Relaxed structures from a DFT study of P on Al's site in Al7BN8 (Cm)

They can include metastable forms and reference structures, such as a clean host or a free molecule. Learned potentials proposed many of the starting structures, and made any amorphous part.

A periodic cell (Al41B6N48P, charge -2), relaxed in r2SCAN:
96
Lattice="9.7657 0 0.0055 4.8829 -9.1373 0.0027 -0.0177 0 -10.5579" pbc="T T T"
Al 4.867 -3.033 -10.552
N 7.989 -9.121 -10.491
Al 4.975 -6.069 -10.525
Al 9.736 -6.13 -10.548
N 12.882 -6.119 -10.536
Al 9.875 -3.054 -10.498
N 7.999 -3.018 -10.523
Al 5.007 -0.001 -10.542
Al 9.673 -0.006 -10.437
N 10.435 -7.612 -9.683
Al 12.296 -7.694 -9.638
Al 7.371 -7.587 -9.61
Al 2.46 -4.63 -9.631
N 10.334 -4.625 -9.624
N 5.477 -4.529 -9.643
Al 7.36 -4.527 -9.638
Al 2.499 -1.486 -9.581
N 5.502 -1.545 -9.646
Al 7.413 -1.458 -9.6
N 10.39 -1.521 -9.596
N 5.428 -7.582 -9.509
N 8.107 -7.359 -8.008
P 4.567 -7.704 -7.905
Al 9.893 -7.562 -7.899
Al 4.918 -4.573 -7.87
N 12.68 -7.138 -7.809
N 3.018 -4.609 -7.799
Al 9.753 -4.59 -7.844
N 7.845 -4.43 -7.776
Al 5.042 -1.518 -7.846
Al 9.768 -1.538 -7.83
N 7.868 -1.805 -7.727
N 3.148 -1.489 -7.744
Al 12.393 -9.115 -7.181
N 5.435 -6.166 -7.08
N 10.494 -9.102 -7.036
Al 7.325 -6.102 -7.033
N 10.591 -6.035 -6.984
B 12.187 -5.932 -6.993
N 5.686 -3.083 -6.989
B 7.325 -3.102 -6.995
N 10.374 -3.112 -6.987
Al 2.446 -3.061 -6.949
N 1.075 -0.478 -6.758
B 2.457 -0.547 -6.688
N 12.748 -6.057 -5.362
N 7.861 -3.093 -5.366
Al 4.864 -6.141 -5.305
N 7.972 -6.122 -5.275
Al 9.86 -6.095 -5.268
Al 4.987 -3.075 -5.254
Al 9.754 -3.061 -5.256
N 3.089 -0.101 -5.311
Al 0.117 -0.038 -5.27
Al 4.965 -0.019 -5.312
N 8.011 -0.007 -5.336
N 3.103 -3.066 -5.214
N 5.506 -7.63 -4.365
Al 7.387 -7.638 -4.392
N 10.378 -7.64 -4.376
Al 12.26 -7.647 -4.428
N 5.48 -4.634 -4.364
Al 7.363 -4.629 -4.364
N 5.516 -1.531 -4.37
Al 7.394 -1.514 -4.419
Al 2.474 -4.559 -4.33
N 10.359 -4.567 -4.327
Al 2.465 -1.599 -4.291
N 10.351 -1.576 -4.268
Al 4.947 -7.651 -2.579
N 12.795 -7.743 -2.587
Al 9.829 -7.617 -2.6
Al 4.944 -4.578 -2.579
Al 9.824 -4.589 -2.557
Al 4.954 -1.548 -2.596
N 7.905 -1.418 -2.57
N 7.912 -7.517 -2.535
N 7.904 -4.703 -2.522
N 3.029 -4.453 -2.493
N 3.031 -1.669 -2.471
Al 9.815 -1.51 -2.513
N 5.673 -0.014 -1.776
B 7.334 -0.028 -1.791
N 5.689 -6.11 -1.729
B 7.334 -6.088 -1.718
N 10.415 -6.111 -1.718
Al 12.259 -6.128 -1.701
B 2.451 -3.054 -1.677
N 5.534 -3.06 -1.721
N 10.578 -3.061 -1.695
Al 7.377 -3.041 -1.698
Al 2.487 -0.005 -1.661
N 5.525 -9.128 -1.633
N 7.841 -0.024 -0.31
N 7.839 -6.081 -0.183
N 2.98 -3.054 -0.091

A periodic cell (Al104B15N120P, charge +2), relaxed in r2SCAN:
240
Lattice="9.7746 -9.1373 5.2844 -9.7746 -9.1373 -5.2844 4.8652 -9.1373 -10.5552" pbc="T T T"
P -4.794 -16.857 -13.21
Al 0.068 -22.864 -13.132
Al 0.081 -19.793 -13.137
N -1.853 -19.649 -13.074
N -1.808 -16.897 -13.076
Al 0.056 -13.697 -13.133
N -4.308 -15.446 -12.405
N 0.816 -21.328 -12.289
N 0.662 -18.284 -12.269
B -2.332 -18.25 -12.303
Al -2.37 -15.271 -12.284
N 0.811 -15.225 -12.29
N 2.969 -21.336 -10.656
N -1.921 -18.267 -10.708
N 2.97 -15.234 -10.679
N -1.918 -12.185 -10.68
Al 4.867 -21.318 -10.55
Al -0.004 -18.275 -10.556
Al -4.918 -15.251 -10.577
N -1.784 -15.233 -10.556
Al -0.015 -12.184 -10.555
Al 4.866 -9.175 -10.551
N 3.152 -24.389 -10.5
Al 0.126 -21.321 -10.534
N 3.13 -18.277 -10.53
Al 0.115 -15.229 -10.536
Al 4.872 -15.232 -10.547
N 3.13 -12.2 -10.541
N -4.291 -16.719 -9.659
N -4.287 -13.757 -9.684
Al -2.395 -13.737 -9.652
Al 2.483 -10.721 -9.654
Al 2.472 -22.888 -9.633
N 5.477 -22.827 -9.614
N 0.604 -19.771 -9.632
Al 2.487 -19.763 -9.642
N 5.49 -19.83 -9.629
N 0.597 -16.776 -9.638
Al 2.487 -16.785 -9.642
Al -2.397 -16.719 -9.646
N 5.491 -16.728 -9.629
N 0.598 -13.684 -9.637
Al 2.485 -13.687 -9.643
N 5.496 -13.733 -9.627
N 0.611 -10.687 -9.635
N 5.499 -10.638 -9.63
N 5.543 -25.924 -9.498
N 3.387 -7.92 -8.022
Al 4.936 -22.877 -7.859
Al 0.059 -19.786 -7.856
Al 4.961 -19.79 -7.853
Al 9.827 -19.81 -7.85
Al 0.066 -16.735 -7.856
Al 9.84 -16.743 -7.85
Al -4.802 -13.698 -7.87
Al 0.065 -13.719 -7.856
Al -4.803 -10.668 -7.859
Al 4.922 -10.706 -7.884
Al 0.083 -10.644 -7.854
N 7.889 -22.749 -7.788
N 7.905 -19.938 -7.789
N 3.044 -19.655 -7.8
N 3.036 -16.879 -7.796
Al 4.957 -16.766 -7.85
N -1.854 -16.625 -7.811
N 7.923 -16.628 -7.791
N -1.856 -13.832 -7.811
N 7.925 -13.829 -7.792
Al 4.957 -13.7 -7.849
N 3.037 -13.604 -7.797
N 3.029 -10.872 -7.798
N -6.723 -10.777 -7.795
N -1.831 -10.526 -7.795
N 3.009 -22.952 -7.722
N 5.673 -9.031 -7.099
N 5.69 -21.366 -7.008
N 0.65 -21.295 -6.983
B 7.33 -21.329 -6.985
N 10.414 -21.323 -6.988
Al 2.483 -21.232 -6.951
N 0.822 -18.264 -7.011
B 2.454 -18.253 -6.995
N 5.547 -18.283 -6.985
Al 7.388 -18.275 -6.97
N 10.588 -18.279 -7.005
N -4.065 -15.228 -7.026
B -2.434 -15.226 -7.002
N 0.654 -15.228 -6.99
Al 2.496 -15.238 -6.976
N 5.711 -15.229 -7.005
B 7.34 -15.232 -6.989
N 10.434 -15.236 -6.972
B -7.308 -12.173 -6.986
N -4.218 -12.186 -7.007
Al -2.375 -12.181 -6.982
N 0.818 -12.189 -7.012
B 2.452 -12.218 -7.003
N 5.55 -12.166 -6.991
Al 7.392 -12.181 -6.976
Al 2.541 -9.245 -6.993
N -4.047 -9.131 -7.021
B -2.415 -9.135 -6.995
N 0.708 -9.113 -7.002
N 2.984 -18.263 -5.394
N 12.759 -18.312 -5.439
N -1.906 -15.229 -5.406
N 7.877 -15.231 -5.386
N -6.778 -12.183 -5.396
N 2.979 -12.189 -5.395
N -1.891 -9.135 -5.403
N 2.954 -6.022 -5.414
Al 0.127 -18.265 -5.254
Al 4.885 -18.27 -5.271
Al -0.006 -15.228 -5.275
N 3.138 -15.228 -5.251
Al 5.013 -15.229 -5.251
Al 9.773 -15.236 -5.259
Al -4.875 -12.19 -5.284
N -1.743 -12.188 -5.254
Al 0.134 -12.189 -5.253
Al 4.874 -12.187 -5.277
N 8.024 -12.182 -5.252
N -6.619 -9.144 -5.26
Al -4.733 -9.145 -5.266
Al 0.008 -9.135 -5.283
N 3.135 -9.126 -5.263
Al 4.998 -9.124 -5.251
N 3.13 -21.295 -5.236
Al 5.008 -21.312 -5.247
N 8.033 -18.266 -5.244
Al 9.906 -18.273 -5.243
Al 0.093 -6.071 -5.212
N 5.507 -19.772 -4.354
Al 7.39 -19.759 -4.357
Al -2.388 -16.781 -4.369
Al 7.385 -16.779 -4.355
Al 12.303 -16.793 -4.415
Al 2.498 -16.712 -4.36
N -4.263 -13.684 -4.356
Al -2.382 -13.678 -4.363
Al 2.496 -13.742 -4.359
N 5.498 -13.676 -4.356
Al 7.376 -13.674 -4.367
N -4.259 -10.689 -4.362
Al -2.375 -10.697 -4.365
N 5.5 -10.669 -4.384
Al 7.383 -10.692 -4.371
Al -7.254 -10.635 -4.371
N 0.618 -10.631 -4.361
Al 2.496 -10.633 -4.363
Al -7.167 -7.649 -4.363
N -4.269 -7.588 -4.367
Al -2.382 -7.583 -4.37
N 0.606 -7.628 -4.36
Al 2.47 -7.644 -4.37
N 0.618 -19.807 -4.346
Al 2.496 -19.799 -4.348
N 5.507 -16.775 -4.349
N 0.617 -16.722 -4.349
N 10.438 -16.726 -4.321
N 0.616 -13.736 -4.346
N 10.381 -13.733 -4.336
N 0.609 -4.523 -4.341
Al 2.482 -4.472 -4.303
Al 0.076 -16.766 -2.578
Al 4.965 -16.737 -2.575
Al 9.873 -16.74 -2.557
Al 0.081 -13.7 -2.57
Al 4.958 -13.714 -2.578
Al 9.807 -13.643 -2.579
Al 0.083 -10.677 -2.578
Al 4.961 -10.642 -2.587
Al -4.748 -7.629 -2.578
Al 0.074 -7.603 -2.57
Al 4.954 -7.62 -2.577
Al 0.068 -4.572 -2.56
N -1.836 -16.881 -2.521
N 7.959 -16.857 -2.509
N 3.048 -16.624 -2.512
N 3.041 -13.838 -2.511
N -1.835 -13.591 -2.508
N 7.915 -13.57 -2.518
N -1.833 -10.797 -2.516
N 7.919 -10.774 -2.525
N 3.045 -10.534 -2.525
N 3.039 -7.728 -2.538
N -1.843 -7.491 -2.525
N -1.844 -4.696 -2.522
N 3.055 -4.435 -2.502
N 0.675 -18.261 -1.689
Al 2.518 -18.27 -1.701
Al -2.367 -15.238 -1.694
N 0.833 -15.246 -1.707
B 2.468 -15.234 -1.717
N 5.548 -15.224 -1.713
Al 7.384 -15.218 -1.7
N 10.624 -15.152 -1.686
B -2.421 -12.194 -1.716
N 0.668 -12.189 -1.707
Al 2.509 -12.183 -1.702
N 5.705 -12.174 -1.74
B 7.331 -12.172 -1.717
Al -2.362 -9.146 -1.701
N 0.828 -9.138 -1.737
B 2.455 -9.139 -1.719
N 5.543 -9.131 -1.722
Al 7.384 -9.13 -1.699
B -2.421 -6.089 -1.716
N 0.665 -6.088 -1.712
Al 2.506 -6.09 -1.694
Al -2.383 -3.049 -1.709
N 0.836 -3.037 -1.729
B 12.087 -14.813 -1.481
N 2.987 -15.231 -0.107
N 7.861 -12.176 -0.12
N 2.985 -9.135 -0.125
Al 0.153 -15.22 0.036
Al 4.899 -15.219 0.002
N 8.012 -15.217 0.03
N 3.138 -12.184 0.027
Al 5.017 -12.175 0.022
Al 9.756 -12.16 0.021
Al 0.143 -9.138 0.027
Al 4.885 -9.133 0
N 8.025 -9.133 0.024
N 3.148 -6.094 0.026
Al 5.025 -6.092 0.025
Al 0.141 -3.059 0.022
Al 2.507 -13.669 0.916
N 5.495 -13.724 0.928
Al 7.375 -13.726 0.922
Al 2.506 -10.69 0.914
N 5.497 -10.629 0.925
Al 7.379 -10.622 0.912
Al 2.507 -7.582 0.919
N 5.507 -7.64 0.925
Al 2.512 -4.606 0.919
Al 9.853 -10.641 2.714
N 7.935 -10.543 2.75
B 7.356 -9.158 3.545

A periodic cell (Al104B15N120P), relaxed in r2SCAN:
240
Lattice="9.7746 -9.1373 5.2844 -9.7746 -9.1373 -5.2844 4.8652 -9.1373 -10.5552" pbc="T T T"
N -1.687 -16.461 -13.31
P -5.039 -16.728 -13.167
Al 0.065 -22.859 -13.144
Al 0.032 -13.706 -13.119
N -1.76 -19.811 -13.022
N -4.343 -15.335 -12.393
N 0.837 -21.333 -12.288
N 0.649 -18.247 -12.292
Al -2.407 -15.191 -12.317
N 0.863 -15.204 -12.283
B -2.449 -18.862 -11.952
N 2.983 -21.313 -10.687
N 2.989 -15.222 -10.669
N -1.921 -12.181 -10.671
N 3.113 -24.333 -10.56
N -1.817 -18.387 -10.588
Al 0.045 -18.289 -10.554
Al -4.911 -15.273 -10.578
N -1.788 -15.247 -10.571
Al 0.109 -15.237 -10.559
Al -0.021 -12.183 -10.557
Al 0.115 -21.319 -10.536
N 3.122 -18.269 -10.539
N 3.133 -12.175 -10.527
Al 4.855 -9.138 -10.495
Al 2.469 -22.847 -9.659
N -4.262 -16.756 -9.667
Al -2.377 -16.766 -9.682
N -4.283 -13.763 -9.681
Al -2.395 -13.753 -9.66
N 5.484 -22.797 -9.639
N 0.634 -19.79 -9.626
Al 2.503 -19.765 -9.644
N 5.485 -19.813 -9.634
N 0.61 -16.771 -9.638
Al 2.492 -16.773 -9.646
N 5.492 -16.729 -9.633
N 0.594 -13.688 -9.646
Al 2.481 -13.674 -9.648
N 5.498 -13.74 -9.635
N 0.606 -10.684 -9.639
Al 2.484 -10.693 -9.637
N 5.505 -10.627 -9.597
N 5.391 -25.838 -9.512
Al 4.918 -22.827 -7.884
Al 0.07 -19.806 -7.853
Al 4.946 -19.787 -7.855
Al 4.945 -16.784 -7.857
Al 0.066 -16.742 -7.862
Al 9.833 -16.741 -7.853
Al 4.933 -13.755 -7.865
Al -4.808 -13.703 -7.88
Al 0.07 -13.719 -7.864
Al -4.815 -10.669 -7.854
Al 0.084 -10.634 -7.858
N 2.989 -7.304 -7.884
N 3.011 -22.913 -7.804
N 7.869 -22.636 -7.766
N 7.908 -19.906 -7.796
Al 9.824 -19.807 -7.846
N 3.034 -19.659 -7.795
N 3.03 -16.88 -7.798
N -1.85 -16.64 -7.818
N 7.918 -16.645 -7.796
N 7.927 -13.888 -7.796
N -1.851 -13.838 -7.814
N 3.018 -13.593 -7.806
N -6.733 -10.771 -7.782
N 3.047 -10.785 -7.8
Al 4.964 -10.738 -7.818
N -1.837 -10.531 -7.803
N 0.647 -21.309 -6.974
Al 2.484 -21.281 -6.965
N 5.68 -21.331 -7.011
B 7.33 -21.315 -7.004
N 10.416 -21.319 -6.988
N 0.815 -18.273 -7.009
B 2.447 -18.268 -6.995
N 5.533 -18.287 -6.984
Al 7.372 -18.278 -6.974
N 10.583 -18.271 -7.004
N 5.7 -15.271 -7.012
B 7.333 -15.261 -7.002
N -4.061 -15.236 -7.032
B -2.432 -15.238 -7.015
N 0.648 -15.232 -6.995
Al 2.487 -15.236 -6.981
N 10.423 -15.23 -6.988
N 5.53 -12.297 -6.989
Al 7.368 -12.291 -6.953
B -7.312 -12.167 -6.982
N -4.221 -12.191 -7.011
Al -2.378 -12.184 -6.994
N 0.82 -12.179 -7.021
B 2.449 -12.187 -6.993
N -4.061 -9.143 -7.012
B -2.423 -9.138 -6.996
N 0.708 -9.106 -7.021
Al 2.563 -9.104 -7.016
N 5.953 -9.639 -6.733
N 2.972 -18.273 -5.393
N 12.738 -18.259 -5.374
N -1.906 -15.232 -5.408
N 7.85 -15.249 -5.391
N -6.781 -12.173 -5.384
N 2.981 -12.185 -5.406
N -1.865 -9.142 -5.42
N 2.976 -6.069 -5.416
Al 5.006 -21.322 -5.254
Al 4.872 -18.282 -5.269
Al 9.879 -18.279 -5.252
Al -0.007 -15.231 -5.279
N 3.129 -15.232 -5.258
Al 5.008 -15.246 -5.254
Al 9.739 -15.218 -5.281
Al -4.881 -12.184 -5.289
N -1.74 -12.183 -5.269
Al 0.136 -12.18 -5.263
Al 4.887 -12.21 -5.269
Al 0.03 -9.129 -5.298
N 3.155 -9.123 -5.278
Al 0.139 -6.071 -5.251
N 3.132 -21.304 -5.244
Al 0.127 -18.272 -5.249
N 8.008 -18.28 -5.249
N 8.011 -12.226 -5.226
Al 5.029 -9.203 -5.224
N -6.65 -9.113 -5.217
Al -4.752 -9.127 -5.247
Al 7.374 -19.77 -4.358
Al -2.389 -16.784 -4.371
Al 7.369 -16.795 -4.354
Al 2.493 -16.719 -4.359
N 10.353 -16.718 -4.362
Al 12.205 -16.681 -4.44
N -4.264 -13.681 -4.368
Al -2.384 -13.67 -4.382
N 0.615 -13.731 -4.367
Al 2.497 -13.736 -4.372
N -4.256 -10.688 -4.371
Al -2.371 -10.685 -4.386
N 0.63 -10.628 -4.371
Al 2.512 -10.623 -4.378
Al -7.263 -7.571 -4.366
N -4.192 -7.598 -4.397
Al -2.344 -7.586 -4.383
N 0.625 -7.63 -4.367
Al 2.5 -7.636 -4.381
Al 2.502 -4.523 -4.358
N 0.611 -19.811 -4.331
Al 2.492 -19.819 -4.344
N 5.492 -19.78 -4.348
N 5.49 -16.79 -4.347
N 0.609 -16.725 -4.348
N 5.489 -13.71 -4.34
Al 7.363 -13.707 -4.341
N 10.371 -13.73 -4.349
Al 7.362 -10.764 -4.29
N 5.477 -10.747 -4.272
Al -7.249 -10.619 -4.311
N 0.627 -4.531 -4.345
Al 0.072 -16.758 -2.57
Al 4.956 -16.742 -2.567
Al 9.833 -16.743 -2.576
Al 0.079 -13.686 -2.592
Al 4.953 -13.723 -2.563
Al 9.821 -13.669 -2.571
Al -4.742 -10.66 -2.577
Al 0.083 -10.66 -2.593
Al -4.768 -7.56 -2.627
Al 0.088 -7.594 -2.585
Al 4.973 -7.638 -2.591
Al 0.089 -4.568 -2.568
N -1.844 -16.873 -2.523
N 7.924 -16.871 -2.512
N 3.037 -16.629 -2.519
N 3.035 -13.818 -2.534
N -1.833 -13.575 -2.541
N 7.915 -13.586 -2.501
N -1.837 -10.776 -2.534
N 7.929 -10.811 -2.476
Al 4.946 -10.668 -2.527
N 3.034 -10.526 -2.517
N 3.053 -7.734 -2.538
N -1.819 -7.479 -2.529
N -1.822 -4.676 -2.514
N 3.053 -4.436 -2.516
B 12.185 -15.122 -1.752
Al 2.505 -18.263 -1.671
N 0.657 -18.248 -1.657
Al -2.38 -15.212 -1.733
N 0.814 -15.222 -1.735
B 2.46 -15.209 -1.721
N 5.538 -15.232 -1.699
Al 7.377 -15.229 -1.682
N 10.581 -15.194 -1.737
B -2.414 -12.184 -1.726
N 0.662 -12.175 -1.724
Al 2.502 -12.179 -1.704
N 5.707 -12.2 -1.697
B 7.337 -12.19 -1.681
Al -2.372 -9.117 -1.718
N 0.832 -9.13 -1.741
B 2.46 -9.14 -1.724
N 5.55 -9.14 -1.704
Al 7.39 -9.145 -1.694
B -2.408 -6.066 -1.71
N 0.68 -6.087 -1.717
Al 2.518 -6.09 -1.706
Al -2.38 -3.04 -1.699
N 0.836 -3.031 -1.718
N 2.958 -15.206 -0.185
N 7.865 -12.189 -0.087
N 2.989 -9.134 -0.124
Al 0.113 -15.174 0.006
Al 4.874 -15.248 0.023
N 8.044 -15.215 0.03
Al 0.008 -12.163 -0.01
N 3.135 -12.178 0.027
Al 5.012 -12.192 0.048
Al 9.764 -12.176 0.03
Al 0.136 -9.129 0.014
Al 4.887 -9.136 0.009
N 8.025 -9.139 0.033
Al 0.015 -6.093 -0.002
N 3.151 -6.096 0.021
Al 5.026 -6.094 0.016
Al 0.15 -3.043 0.043
Al 2.508 -13.675 0.92
N 5.486 -13.742 0.944
Al 7.378 -13.745 0.938
Al 2.502 -10.683 0.915
N 5.501 -10.634 0.933
Al 7.383 -10.627 0.929
Al 2.506 -7.585 0.913
N 5.506 -7.638 0.925
Al 2.512 -4.609 0.916
Al 9.853 -10.629 2.737
N 7.933 -10.518 2.777
B 7.345 -9.135 3.56

A periodic cell (Al104B15N120P, charge -2), relaxed in r2SCAN:
240
Lattice="9.7746 -9.1373 5.2844 -9.7746 -9.1373 -5.2844 4.8652 -9.1373 -10.5552" pbc="T T T"
N -1.648 -16.383 -13.309
Al 0.061 -22.853 -13.142
Al 0.032 -13.694 -13.132
N -1.749 -19.8 -13.041
N 0.835 -21.326 -12.295
N 0.656 -18.234 -12.301
N 0.887 -15.189 -12.288
N -4.209 -15.06 -12.254
Al -2.424 -15.125 -12.302
B -2.447 -18.844 -11.984
N 2.981 -21.313 -10.693
N 2.999 -15.221 -10.681
N -1.919 -12.172 -10.674
N 3.108 -24.357 -10.551
N -1.819 -18.374 -10.609
Al 0.042 -18.278 -10.565
N 3.127 -18.265 -10.55
Al -4.891 -15.23 -10.628
N -1.742 -15.229 -10.555
Al 0.122 -15.228 -10.562
Al -0.022 -12.186 -10.566
Al 0.11 -21.315 -10.544
N 3.134 -12.179 -10.54
Al 4.798 -9.137 -10.46
Al 2.477 -22.862 -9.652
Al 2.502 -19.762 -9.654
Al 2.497 -16.77 -9.656
N -4.265 -16.736 -9.676
Al -2.388 -16.741 -9.711
Al -2.415 -13.751 -9.67
Al 2.487 -13.675 -9.655
N 0.601 -10.688 -9.65
N 5.479 -22.783 -9.644
N 0.632 -19.782 -9.638
N 5.483 -19.799 -9.648
N 0.622 -16.77 -9.645
N 5.491 -16.725 -9.645
N -4.291 -13.725 -9.627
N 0.608 -13.682 -9.648
N 5.498 -13.744 -9.647
Al 2.487 -10.687 -9.639
N 5.503 -10.654 -9.623
N 5.41 -25.881 -9.528
P 4.478 -7.953 -8.002
Al 4.943 -22.809 -7.854
Al 0.065 -19.796 -7.865
Al 4.949 -19.754 -7.864
Al 9.823 -19.806 -7.867
Al 4.944 -16.763 -7.867
Al 0.058 -16.739 -7.875
Al 9.828 -16.738 -7.862
Al -4.81 -13.685 -7.865
Al 0.059 -13.732 -7.873
Al 4.924 -13.74 -7.876
Al -4.815 -10.663 -7.855
Al 0.081 -10.652 -7.869
Al 4.896 -10.688 -7.858
N 2.842 -7.236 -7.871
N 3.006 -22.872 -7.816
N 7.91 -22.572 -7.788
N 7.917 -19.866 -7.818
N 3.032 -19.637 -7.805
N 3.03 -16.88 -7.809
N -1.856 -16.634 -7.832
N 7.913 -16.622 -7.806
N 7.92 -13.872 -7.802
N -1.856 -13.841 -7.813
N 3.015 -13.639 -7.818
N 2.983 -10.926 -7.778
N -6.735 -10.763 -7.779
N -1.843 -10.532 -7.806
Al 2.575 -9.156 -7.096
N 0.644 -21.292 -6.985
Al 2.487 -21.269 -6.977
B 7.332 -21.289 -7.029
N 10.425 -21.31 -6.996
N 5.694 -21.246 -7.025
N 0.811 -18.264 -7.017
B 2.449 -18.266 -7.011
N 5.533 -18.252 -6.99
Al 7.373 -18.259 -6.984
N 10.561 -18.274 -7.034
N 5.696 -15.251 -7.019
N -4.067 -15.231 -7.029
B -2.437 -15.229 -7.023
N 0.641 -15.241 -6.993
Al 2.481 -15.249 -6.983
B 7.33 -15.245 -7.01
N 10.417 -15.226 -6.996
N 5.507 -12.268 -7.015
Al 7.344 -12.265 -6.972
B -7.31 -12.169 -6.986
N -4.22 -12.176 -6.993
Al -2.378 -12.185 -6.995
N 0.79 -12.209 -7.021
B 2.433 -12.211 -7.018
N -4.061 -9.135 -7.012
B -2.418 -9.135 -7.003
N 0.706 -9.131 -7.041
N 5.957 -9.628 -6.783
N 12.689 -18.284 -5.476
N 2.973 -18.266 -5.4
N -1.911 -15.23 -5.409
N 7.849 -15.238 -5.4
N -6.775 -12.169 -5.385
N 2.967 -12.206 -5.401
N -1.856 -9.143 -5.429
N 2.973 -6.051 -5.397
N 3.135 -21.291 -5.253
Al 5.021 -21.321 -5.267
Al 0.126 -18.268 -5.254
Al 4.875 -18.271 -5.273
N 8.002 -18.277 -5.257
Al 9.879 -18.285 -5.27
Al -0.011 -15.236 -5.275
N 3.125 -15.24 -5.258
Al 5.005 -15.236 -5.26
Al 9.746 -15.224 -5.281
Al -4.88 -12.172 -5.279
N -1.745 -12.185 -5.265
Al 0.132 -12.191 -5.265
Al 4.873 -12.191 -5.291
Al 0.044 -9.133 -5.32
N 3.136 -9.138 -5.319
Al 5.016 -9.142 -5.296
Al 0.149 -6.061 -5.263
N 8.003 -12.21 -5.245
N -6.65 -9.098 -5.201
Al -4.757 -9.116 -5.245
Al 7.372 -19.768 -4.365
Al -2.391 -16.784 -4.377
Al 7.382 -16.788 -4.357
Al 2.49 -16.724 -4.352
N 10.342 -16.731 -4.385
Al 12.22 -16.732 -4.409
N -4.267 -13.678 -4.366
Al -2.385 -13.67 -4.376
N 0.607 -13.739 -4.358
Al 2.491 -13.742 -4.373
N 5.487 -13.694 -4.355
Al 7.363 -13.693 -4.357
N 10.368 -13.723 -4.362
N -4.246 -10.676 -4.372
Al -2.364 -10.679 -4.39
N 0.625 -10.634 -4.38
Al 2.511 -10.627 -4.402
N -4.178 -7.59 -4.406
Al -2.333 -7.584 -4.397
N 0.632 -7.63 -4.389
Al 2.518 -7.63 -4.424
N 0.632 -4.52 -4.352
Al 2.518 -4.518 -4.364
N 0.615 -19.805 -4.338
Al 2.499 -19.813 -4.347
N 5.49 -19.766 -4.349
N 5.497 -16.777 -4.349
N 0.607 -16.728 -4.341
N 5.462 -10.71 -4.312
Al 7.344 -10.744 -4.316
Al -7.264 -10.614 -4.319
Al -7.292 -7.558 -4.322
Al 0.066 -16.763 -2.552
Al 4.957 -16.738 -2.569
Al 9.871 -16.741 -2.585
Al 0.075 -13.697 -2.579
Al 4.952 -13.717 -2.576
Al 9.823 -13.658 -2.581
Al 0.085 -10.66 -2.603
Al 4.942 -10.652 -2.561
Al -4.736 -10.648 -2.583
N 3.051 -7.736 -2.556
Al 0.1 -7.594 -2.609
Al 4.973 -7.625 -2.615
Al -4.754 -7.536 -2.633
Al 0.096 -4.563 -2.58
N -1.85 -16.866 -2.543
N 7.937 -16.869 -2.516
N 3.036 -16.634 -2.515
N 3.034 -13.816 -2.539
N -1.838 -13.576 -2.533
N 7.91 -13.573 -2.516
N -1.833 -10.77 -2.538
N 7.921 -10.8 -2.498
N 3.03 -10.521 -2.535
N -1.804 -7.48 -2.545
N -1.812 -4.674 -2.526
N 3.048 -4.422 -2.507
B 12.197 -15.105 -1.768
N 0.833 -9.126 -1.757
Al 2.488 -18.259 -1.652
Al -2.38 -15.224 -1.719
N 0.809 -15.225 -1.716
B 2.456 -15.209 -1.703
N 5.545 -15.224 -1.707
Al 7.39 -15.225 -1.692
N 10.558 -15.167 -1.74
B -2.416 -12.185 -1.72
N 0.66 -12.172 -1.733
Al 2.499 -12.174 -1.716
N 5.701 -12.187 -1.718
B 7.335 -12.184 -1.701
Al -2.366 -9.11 -1.729
B 2.464 -9.13 -1.747
N 5.545 -9.131 -1.72
Al 7.384 -9.134 -1.712
B -2.402 -6.057 -1.72
N 0.682 -6.087 -1.732
Al 2.521 -6.088 -1.721
Al -2.377 -3.038 -1.711
N 0.836 -3.033 -1.728
N 0.642 -18.259 -1.646
N 2.958 -15.202 -0.187
N 7.868 -12.184 -0.11
N 2.988 -9.126 -0.14
Al 4.869 -15.245 0.019
N 8.05 -15.209 0.024
Al 0.01 -12.164 -0.012
N 3.131 -12.17 0.011
Al 5.007 -12.188 0.032
Al 9.77 -12.168 0.02
Al 0.139 -9.125 -0.003
Al 4.885 -9.132 -0.007
N 8.022 -9.137 0.016
Al 0.019 -6.091 -0.017
N 3.147 -6.09 0.012
Al 5.023 -6.09 0.012
Al 0.149 -3.047 0.029
Al 0.113 -15.202 0.055
Al 2.499 -13.666 0.926
N 5.494 -13.735 0.928
Al 7.38 -13.74 0.924
Al 2.502 -10.676 0.903
N 5.503 -10.631 0.91
Al 7.383 -10.629 0.911
Al 2.506 -7.581 0.903
N 5.502 -7.636 0.915
Al 2.51 -4.599 0.908
Al 9.85 -10.626 2.732
N 7.932 -10.536 2.743
B 7.333 -9.149 3.55
